Relaxed surfaces of Cu3AsSe2S2 (C2)

Miller indices refer to the conventional cell with roughly a = 12.1 Å, b = 5.5 Å, c = 5.5 Å, beta = 116.5°. A slab's termination, or an adsorbate's site, needn't be the most stable one. Unless it was free, the lattice is the bulk crystal's, which may come from another functional.

A (101) slab with H added as an adsorbate (As4Cu12HS8Se8), relaxed in RPBE with the first 16 atoms held:
33
Lattice="5.5309 0 0 0 15.6042 0 0 0 20.2424" pbc="T T F"
As 2.747 5.89 5.783
Se 1.42 11.685 5.826
Se 1.194 0.139 5.939
S 1.352 4.075 5.928
S 1.267 7.633 5.891
Cu 2.277 9.574 6.335
Cu 2.364 2.179 6.522
Cu 2.342 13.7 6.529
Cu 5.446 3.951 7.711
Se 4.17 9.835 7.78
Cu 0.091 11.867 7.81
As 5.386 0.089 7.937
S 4.097 2.096 7.942
Se 4.02 5.895 7.94
Cu 0.046 7.775 7.851
S 4.089 13.645 7.91
Se 1.231 4 9.815
S 1.309 7.81 9.806
As 2.619 9.797 9.82
S 1.347 11.822 9.825
Se 1.366 0.082 9.945
Cu 2.829 2.139 9.907
Cu 2.806 13.637 9.858
Cu 2.656 5.944 10.029
Cu 5.121 7.745 11.237
Cu 5.17 11.615 11.22
Cu 5.044 0.466 11.392
S 4.096 5.846 11.814
Se 4.283 13.792 11.85
S 3.945 2.305 11.921
Se 3.88 9.732 11.88
As 5.471 4.021 11.974
H 3.234 13.641 12.896

A (101) slab with H added as an adsorbate (As4Cu12HS8Se8), relaxed in RPBE with the first 16 atoms held:
33
Lattice="5.5309 0 0 0 15.6042 0 0 0 20.2424" pbc="T T F"
As 2.747 5.89 5.783
Se 1.42 11.685 5.826
Se 1.194 0.139 5.939
S 1.352 4.075 5.928
S 1.267 7.633 5.891
Cu 2.277 9.574 6.335
Cu 2.364 2.179 6.522
Cu 2.342 13.7 6.529
Cu 5.446 3.951 7.711
Se 4.17 9.835 7.78
Cu 0.091 11.867 7.81
As 5.386 0.089 7.937
S 4.097 2.096 7.942
Se 4.02 5.895 7.94
Cu 0.046 7.775 7.851
S 4.089 13.645 7.91
Cu 2.74 2.085 9.837
Se 1.265 4.046 9.845
S 1.347 7.817 9.793
As 2.609 9.82 9.813
S 1.297 11.838 9.838
Se 1.424 0.001 9.938
Cu 2.883 13.578 9.942
Cu 2.739 5.994 10.052
Cu 5.137 7.796 11.204
Cu 5.082 11.787 11.212
Cu 5.101 0.034 11.444
S 4.258 2.139 11.666
Se 3.896 9.759 11.841
S 4.168 5.878 11.871
As 0.135 4.207 12.007
Se 3.995 13.703 12.062
H 3.58 2.243 12.839

A (30-1) slab with H added as an adsorbate (As4Cu12HS8Se8), relaxed in RPBE with the first 16 atoms held:
33
Lattice="5.5309 0 0 0 15.7127 0 0 0 20.1964" pbc="T T F"
Se 3.968 4.068 5.803
As 2.346 5.887 5.83
Se 3.95 7.728 5.847
S 3.848 0.152 5.955
S 4.078 11.792 6.058
Cu 2.853 2.058 6.429
Cu 3.03 9.825 6.374
Cu 3.181 13.84 6.371
Cu 5.248 0.153 7.72
S 1.083 2.04 7.821
Cu 5.389 4.031 7.816
Se 1.281 13.916 7.812
S 1.261 5.893 7.926
Cu 5.334 7.66 7.861
Se 1.181 9.713 7.854
As 5.33 11.807 7.945
As 2.577 2.019 9.777
Cu 2.593 6.137 9.826
S 4.043 7.914 9.778
Se 3.988 4.087 9.861
Cu 2.624 9.769 9.889
S 3.884 11.761 9.861
Cu 2.544 13.653 9.897
Se 3.997 15.658 9.875
Cu 0.355 0.069 11.333
Cu 0.085 11.615 11.27
Cu 0.296 3.958 11.35
S 1.396 2.021 11.709
S 1.05 13.659 11.705
Se 1.208 6.064 11.845
As 5.139 7.904 11.873
Se 1.265 9.706 11.951
H 1.882 13.655 12.778
